Relaxed structures: R-3c Al2O3(01-12) on Fm-3m KCl(100)

4 cells of Al2O3(01-12) on 5 of KCl(100), with [01-1-1] along [01-3]; the film is strained by +3.9% and −3.5% in the plane and +0.2% along its normal. The learned potential PET-MAD placed the film on the substrate, for up to three pairs of terminations. DFT then relaxed up to 6 Å on each side of the interface, with the rest of the substrate held and the rest of the film rigid, and the same atoms of each slab alone.

The interface (80 Al, 30 Cl, 30 K and 120 O atoms), relaxed in r2SCAN+rVV10:
260
Lattice="4.4126 8.8252 0 -8.8252 4.4126 0 0 0 48" pbc="T T F"
Cl -0.002 0.002 7.059
K -2.207 2.208 7.084
Cl -4.415 4.414 7.059
Cl -0.002 4.414 7.059
K -6.62 6.621 7.084
K -2.207 6.621 7.084
K 2.205 6.621 7.084
Cl -4.415 8.827 7.059
Cl -0.002 8.827 7.059
K -2.207 11.033 7.084
Cl -2.204 2.209 10.177
K -8.818 4.418 10.177
K -4.405 4.418 10.177
K 0.007 4.418 10.177
Cl -6.617 6.622 10.177
Cl -2.204 6.622 10.177
Cl 2.209 6.622 10.177
K -4.405 8.83 10.177
K 0.007 8.83 10.177
Cl -2.204 11.035 10.177
Cl 0 0 13.301
K -2.206 2.206 13.301
Cl -4.413 4.413 13.301
Cl 0 4.413 13.301
K -6.619 6.619 13.301
K -2.206 6.619 13.301
K 2.206 6.619 13.301
Cl -4.413 8.825 13.301
Cl 0 8.825 13.301
K -2.206 11.031 13.301
K 0 0 16.421
Cl -2.206 2.206 16.421
K -4.413 4.413 16.421
K 0 4.413 16.421
Cl -6.619 6.619 16.421
Cl -2.206 6.619 16.421
Cl 2.206 6.619 16.421
K -4.413 8.825 16.421
K 0 8.825 16.421
Cl -2.206 11.031 16.421
K 2.291 6.612 19.416
Cl -4.501 4.481 19.514
Cl -0.01 4.515 19.472
K -6.739 6.653 19.523
Cl 0.093 8.82 19.516
K -2.185 2.341 19.589
K -2.224 6.664 19.605
Cl -4.421 8.766 19.554
K -2.153 10.951 19.594
Cl -4.391 13.222 19.616
Cl 2.644 6.579 22.379
K 1.062 9.13 22.438
K -0.081 4.983 22.509
K -4.793 4.872 22.59
Cl -2.486 3.179 22.718
Cl -7.346 6.595 22.682
K -4.838 8.432 22.688
Cl -1.369 10.726 22.799
K -3.754 12.587 22.795
Cl -2.47 6.762 22.898
O -5.71 4.28 24.93
O -1.188 1.979 25.04
O -0.859 4.612 25
O 0.941 6.445 25.041
O -5.282 6.875 24.968
O -3.474 8.735 25.031
O 1.271 9.04 25.009
O -3.213 11.321 25.034
Al -2.239 3.425 25.169
Al -1.405 11.279 25.2
Al -6.685 5.745 25.347
Al -3.497 6.911 25.287
Al 0.851 4.682 25.505
Al -0.065 7.868 25.466
Al 3.009 9.093 25.508
Al -4.484 10.136 25.498
O -3.868 2.729 25.813
O -3.216 5.152 25.822
O 1.218 2.95 25.934
O -8.265 4.925 25.925
O -1.658 7.128 25.934
O -6.071 9.335 25.925
O -1.026 9.57 25.908
O 3.362 7.369 25.956
Al -4.7 4.346 26.614
Al -0.303 2.187 26.693
Al -1.445 5.419 26.658
Al 1.889 6.593 26.73
Al -5.743 7.659 26.688
Al -2.509 8.79 26.701
Al 0.768 9.938 26.679
Al -3.542 12.125 26.72
O -6.132 3.108 27.079
O -1.552 3.546 27.099
O -5.925 5.762 27.096
O -3.926 7.518 27.117
O -1.788 0.91 27.17
O 0.446 5.315 27.17
O 0.669 7.97 27.154
O -3.726 10.187 27.17
O 0.344 1.775 28.404
O -4.068 3.973 28.377
O -2.099 5.737 28.396
O 2.551 6.184 28.42
O -6.491 7.951 28.403
O -1.86 8.392 28.415
O 0.105 10.168 28.403
O -4.295 12.376 28.416
Al -2.227 3.841 28.775
Al 1.107 4.93 28.815
Al -6.623 6.053 28.774
Al -3.3 7.137 28.787
Al -0.019 8.262 28.809
Al 3.308 9.36 28.81
Al -4.424 10.47 28.816
Al -1.099 11.573 28.769
O -1.958 2.186 29.515
O -0.382 4.15 29.513
O -6.37 4.392 29.495
O -4.792 6.357 29.504
O 0.248 6.598 29.52
O 1.823 8.567 29.52
O -4.163 8.804 29.515
O -2.583 10.779 29.51
Al -0.122 2.491 30.205
Al -4.535 4.697 30.205
Al -1.237 5.806 30.204
Al 2.084 6.903 30.205
Al -5.649 8.012 30.204
Al -2.328 9.11 30.205
Al 0.97 10.218 30.204
Al -3.443 12.425 30.204
O -0.252 0.589 30.554
O -4.664 2.795 30.554
O -2.681 4.563 30.555
O 1.955 5.001 30.554
O -7.093 6.769 30.555
O -2.458 7.207 30.554
O -0.475 8.975 30.555
O -4.887 11.182 30.555
O -0.83 2.748 31.906
O -5.243 4.954 31.906
O -0.607 5.392 31.905
O 1.376 7.16 31.906
O -5.019 7.598 31.905
O -3.036 9.367 31.906
O 1.6 9.805 31.905
O -2.813 12.011 31.905
Al -0.96 0.847 32.255
Al -5.372 3.053 32.255
Al -2.05 4.15 32.255
Al 1.247 5.26 32.255
Al -6.463 6.356 32.255
Al -3.166 7.466 32.255
Al 0.156 8.563 32.255
Al -4.256 10.769 32.255
O -3.536 3.356 32.968
O 1.505 3.594 32.969
O -7.949 5.563 32.968
O -2.908 5.8 32.969
O -1.33 7.769 32.968
O 3.711 8.007 32.969
O -5.743 9.975 32.968
O -0.702 10.213 32.969
Al -3.28 1.692 33.682
Al 0.018 2.8 33.681
Al -7.692 3.898 33.682
Al -4.394 5.007 33.681
Al -1.073 6.104 33.682
Al 2.225 7.213 33.681
Al -5.486 8.31 33.682
Al -2.188 9.419 33.681
O -1.426 1.557 34.032
O -5.838 3.764 34.032
O -1.203 4.202 34.031
O 0.781 5.97 34.032
O -5.615 6.408 34.031
O -3.632 8.176 34.032
O 1.004 8.615 34.031
O -3.409 10.821 34.031
O 0.649 2.387 35.382
O -3.764 4.593 35.382
O -1.781 6.361 35.383
O 2.855 6.799 35.382
O -6.194 8.568 35.383
O -1.558 9.006 35.382
O 0.425 10.774 35.383
O -3.988 12.98 35.383
Al -0.795 1.145 35.733
Al -5.207 3.351 35.733
Al -1.911 4.461 35.733
Al 1.411 5.557 35.733
Al -6.323 6.667 35.733
Al -3.001 7.763 35.733
Al 0.296 8.873 35.733
Al -4.117 11.079 35.733
O -1.653 2.795 36.446
O -0.075 4.763 36.445
O -6.065 5.001 36.446
O -4.487 6.97 36.445
O 0.554 7.208 36.446
O 2.131 9.176 36.445
O -3.859 9.414 36.446
O -2.281 11.382 36.445
Al -3.139 2.002 37.156
Al 0.182 3.1 37.155
Al -7.551 4.209 37.156
Al -4.231 5.306 37.155
Al -0.933 6.415 37.156
Al 2.388 7.512 37.155
Al -5.345 8.621 37.156
Al -2.024 9.719 37.155
O 0.061 1.195 37.538
O -4.352 3.401 37.538
O -2.383 5.174 37.538
O 2.267 5.608 37.538
O -6.795 7.38 37.538
O -2.145 7.814 37.538
O -0.176 9.587 37.538
O -4.589 11.793 37.538
O -2.49 1.623 38.814
O -0.51 3.391 38.814
O -6.903 3.83 38.814
O -4.922 5.597 38.814
O -0.284 6.036 38.814
O 1.697 7.803 38.814
O -4.697 8.242 38.814
O -2.716 10.009 38.814
Al -0.631 1.459 39.265
Al -5.044 3.665 39.265
Al -1.757 4.779 39.265
Al 1.575 5.872 39.265
Al -6.17 6.985 39.265
Al -2.838 8.078 39.265
Al 0.449 9.192 39.265
Al -3.963 11.398 39.265
O -3.226 3.976 40.052
O 1.814 4.214 40.05
O -7.639 6.182 40.052
O -2.599 6.42 40.05
O -1.02 8.388 40.052
O 4.02 8.626 40.05
O -5.432 10.595 40.052
O -0.393 10.832 40.05
Al -2.839 2.242 40.543
Al 0.195 3.485 40.543
Al -7.252 4.449 40.543
Al -4.217 5.691 40.543
Al -0.633 6.655 40.543
Al 2.401 7.897 40.543
Al -5.046 8.861 40.543
Al -2.011 10.104 40.543
O -1.101 2.295 40.945
O -5.513 4.502 40.945
O -0.807 4.906 40.945
O 1.105 6.708 40.945
O -5.219 7.112 40.945
O -3.307 8.914 40.945
O 1.4 9.318 40.945
O -3.013 11.524 40.945

The strained slab of R-3c Al2O3(01-12) alone (80 Al and 120 O atoms), relaxed in r2SCAN+rVV10:
200
Lattice="4.4126 8.8252 0 -8.8252 4.4126 0 0 0 30.24" pbc="T T F"
O -1.226 2.046 7.15
O -5.638 4.252 7.15
O -0.93 4.656 7.15
O 0.981 6.458 7.15
O -5.343 6.862 7.15
O -3.432 8.665 7.15
O 1.276 9.068 7.15
O -3.137 11.275 7.15
Al -2.229 3.466 7.55
Al 0.808 4.706 7.55
Al -6.641 5.673 7.55
Al -3.605 6.912 7.55
Al -0.022 7.879 7.55
Al 3.014 9.118 7.55
Al -4.435 10.085 7.55
Al -1.398 11.325 7.55
O -3.847 2.736 8.047
O 1.194 2.973 8.047
O -8.26 4.942 8.047
O -3.218 5.179 8.047
O -1.641 7.148 8.047
O 3.401 7.385 8.047
O -6.053 9.355 8.047
O -1.012 9.592 8.047
Al -0.279 2.168 8.825
Al -4.691 4.374 8.825
Al -1.401 5.487 8.825
Al 1.928 6.58 8.825
Al -5.814 7.693 8.825
Al -2.485 8.787 8.825
Al 0.805 9.899 8.825
Al -3.607 12.106 8.825
O -1.749 0.91 9.28
O -6.162 3.116 9.28
O -1.525 3.556 9.28
O 0.457 5.322 9.28
O -5.937 5.762 9.28
O -3.955 7.529 9.28
O 0.682 7.968 9.28
O -3.731 10.174 9.28
O 0.349 1.774 10.549
O -4.064 3.98 10.549
O -2.092 5.752 10.549
O 2.555 6.187 10.549
O -6.505 7.959 10.549
O -1.857 8.393 10.549
O 0.114 10.165 10.549
O -4.299 12.371 10.549
Al -2.216 3.849 10.941
Al 1.107 4.946 10.941
Al -6.628 6.056 10.941
Al -3.306 7.152 10.941
Al -0.009 8.262 10.941
Al 3.313 9.359 10.941
Al -4.422 10.468 10.941
Al -1.099 11.565 10.941
O -1.955 2.187 11.657
O -0.38 4.157 11.656
O -6.368 4.393 11.657
O -4.792 6.363 11.656
O 0.251 6.6 11.657
O 1.827 8.569 11.656
O -4.162 8.806 11.657
O -2.586 10.776 11.656
Al -0.12 2.494 12.35
Al -4.533 4.7 12.35
Al -1.235 5.809 12.349
Al 2.086 6.906 12.35
Al -5.647 8.015 12.349
Al -2.326 9.113 12.35
Al 0.971 10.221 12.349
Al -3.441 12.428 12.349
O -0.25 0.592 12.699
O -4.662 2.798 12.699
O -2.679 4.566 12.7
O 1.957 5.004 12.699
O -7.091 6.772 12.7
O -2.456 7.21 12.699
O -0.473 8.978 12.7
O -4.885 11.185 12.7
O -0.828 2.751 14.051
O -5.241 4.957 14.051
O -0.605 5.395 14.05
O 1.378 7.163 14.051
O -5.017 7.601 14.05
O -3.034 9.37 14.051
O 1.602 9.808 14.05
O -2.811 12.014 14.05
Al -0.958 0.85 14.4
Al -5.37 3.056 14.4
Al -2.048 4.153 14.4
Al 1.249 5.263 14.4
Al -6.461 6.359 14.4
Al -3.164 7.469 14.4
Al 0.158 8.566 14.4
Al -4.254 10.772 14.4
O -3.534 3.359 15.113
O 1.507 3.597 15.114
O -7.947 5.566 15.113
O -2.906 5.803 15.114
O -1.328 7.772 15.113
O 3.713 8.01 15.114
O -5.741 9.978 15.113
O -0.7 10.216 15.114
Al -3.278 1.695 15.827
Al 0.02 2.803 15.827
Al -7.69 3.901 15.827
Al -4.392 5.01 15.827
Al -1.071 6.107 15.827
Al 2.227 7.216 15.827
Al -5.484 8.313 15.827
Al -2.186 9.422 15.827
O -1.424 1.56 16.177
O -5.836 3.767 16.177
O -1.201 4.205 16.176
O 0.783 5.973 16.177
O -5.613 6.411 16.176
O -3.63 8.179 16.177
O 1.006 8.618 16.176
O -3.407 10.824 16.176
O 0.651 2.39 17.528
O -3.762 4.596 17.528
O -1.779 6.364 17.528
O 2.857 6.802 17.528
O -6.192 8.57 17.528
O -1.556 9.009 17.528
O 0.427 10.777 17.528
O -3.986 12.983 17.528
Al -0.793 1.148 17.878
Al -5.205 3.354 17.878
Al -1.909 4.464 17.878
Al 1.413 5.56 17.878
Al -6.321 6.67 17.878
Al -2.999 7.767 17.878
Al 0.298 8.876 17.878
Al -4.115 11.082 17.878
O -1.651 2.798 18.591
O -0.073 4.766 18.59
O -6.063 5.004 18.591
O -4.485 6.973 18.59
O 0.555 7.211 18.591
O 2.133 9.179 18.59
O -3.857 9.417 18.591
O -2.279 11.385 18.59
Al -3.137 2.005 19.301
Al 0.184 3.103 19.3
Al -7.549 4.212 19.301
Al -4.229 5.309 19.3
Al -0.931 6.418 19.301
Al 2.39 7.515 19.3
Al -5.343 8.624 19.301
Al -2.022 9.722 19.3
O 0.063 1.198 19.683
O -4.35 3.404 19.683
O -2.381 5.177 19.683
O 2.269 5.611 19.683
O -6.793 7.383 19.683
O -2.143 7.817 19.683
O -0.174 9.59 19.683
O -4.587 11.796 19.683
O -2.488 1.627 20.959
O -0.508 3.394 20.959
O -6.901 3.833 20.959
O -4.92 5.6 20.959
O -0.282 6.039 20.959
O 1.699 7.806 20.959
O -4.695 8.245 20.959
O -2.714 10.012 20.959
Al -0.629 1.462 21.41
Al -5.042 3.668 21.41
Al -1.755 4.782 21.41
Al 1.577 5.875 21.41
Al -6.168 6.988 21.41
Al -2.836 8.081 21.41
Al 0.451 9.195 21.41
Al -3.961 11.401 21.41
O -3.224 3.979 22.197
O 1.816 4.217 22.195
O -7.637 6.185 22.197
O -2.597 6.423 22.195
O -1.018 8.391 22.197
O 4.022 8.629 22.195
O -5.43 10.598 22.197
O -0.391 10.835 22.195
Al -2.837 2.245 22.688
Al 0.197 3.488 22.688
Al -7.25 4.452 22.688
Al -4.215 5.694 22.688
Al -0.631 6.658 22.688
Al 2.403 7.901 22.688
Al -5.044 8.864 22.688
Al -2.009 10.107 22.688
O -1.099 2.298 23.091
O -5.511 4.505 23.091
O -0.805 4.909 23.091
O 1.108 6.711 23.091
O -5.217 7.115 23.091
O -3.305 8.917 23.091
O 1.402 9.321 23.091
O -3.011 11.528 23.091
